Relaxed structures: In0.4375Ga0.5625As0.9375Sb0.0625/Al0.125Ga0.875As0.625Sb0.375 on InP(001)

Each layer is strained to the substrate's lattice, and an alloy is one quasirandom cell.

A superlattice of the two layers (Al2As40Ga34In12Sb8), relaxed in r2SCAN:
96
Lattice="8.3226 0 0 0 8.3226 0 0 0 34.8789" pbc="T T T"
Ga 4.153 4.138 0.736
In 0.011 4.196 0.696
In 0.011 8.283 0.706
In 4.152 0.05 0.791
As 2.176 4.24 2.204
As 6.15 4.234 2.176
As 2.057 8.227 2.339
As 6.267 8.234 2.31
In 2.087 2.114 3.743
In 6.238 2.114 3.728
Ga 2.119 6.195 3.722
Ga 6.207 6.194 3.68
As 8.302 6.126 5.045
As 4.186 6.231 5.147
As 4.168 2.071 5.304
As 8.32 2.18 5.285
Ga 4.181 4.178 6.58
Ga 8.302 4.219 6.617
Ga 4.183 8.289 6.593
In 8.298 8.25 6.632
As 2.103 4.243 7.923
As 6.216 4.165 8.01
As 2.208 8.231 8.032
As 6.11 0.006 8.12
Ga 2.218 6.197 9.386
Ga 6.117 6.209 9.399
In 2.109 2.113 9.487
Ga 6.19 2.125 9.493
Sb 0.009 6.245 10.766
As 8.214 2.082 10.911
As 4.166 6.131 10.887
As 4.249 2.194 11.032
In 4.181 8.271 12.425
In 8.295 0.028 12.524
In 8.299 4.138 12.518
Ga 4.182 4.219 12.456
As 2.192 4.247 13.935
As 6.127 4.266 13.987
As 2.107 8.238 14.02
As 6.208 8.222 14.075
Ga 2.098 6.221 15.436
In 2.141 2.102 15.451
In 6.181 2.104 15.481
Ga 6.223 6.221 15.494
As 0.017 6.22 16.841
As 4.142 6.237 16.887
As 0.011 2.098 16.954
As 4.147 2.087 17.098
Ga 0.012 8.313 18.245
Ga 0.013 4.175 18.281
Ga 4.146 4.212 18.348
Ga 4.144 8.274 18.334
As 6.265 4.177 19.65
As 6.268 8.306 19.628
As 2.055 4.178 19.709
As 2.048 8.306 19.69
Ga 6.254 2.074 21
Ga 6.322 6.25 20.995
Ga 2.069 2.076 21.078
Ga 1.983 6.248 21.076
As 4.205 2.079 22.425
As 8.283 2.077 22.433
Sb 4.192 6.247 22.51
As 8.274 6.244 22.475
Ga 8.238 0.012 23.828
Al 8.221 4.147 23.82
Ga 4.267 0.128 23.931
Al 4.279 4.023 23.938
As 6.286 0.04 25.344
Sb 2.058 0.045 25.357
Sb 2.051 4.116 25.356
As 6.289 4.121 25.354
Ga 6.254 6.248 26.692
Ga 6.347 2.075 26.799
Ga 2.084 6.243 26.855
Ga 1.959 2.081 26.976
Sb 4.194 2.08 28.339
Sb 4.208 6.247 28.349
As 8.272 2.073 28.359
Sb 8.288 6.253 28.356
Ga 8.294 4.053 29.815
Ga 4.187 0.016 29.921
Ga 8.293 0.113 29.852
Ga 4.187 4.151 29.914
As 2.066 0.05 31.233
As 2.048 4.121 31.202
As 6.256 0.05 31.29
As 6.275 4.12 31.259
Ga 1.986 6.236 32.515
Ga 6.337 6.235 32.556
Ga 2.093 2.102 32.678
Ga 6.23 2.101 32.721
As 0.013 6.243 33.949
As 0.013 2.078 34.039
Sb 4.151 6.18 33.994
As 4.149 2.171 34.122
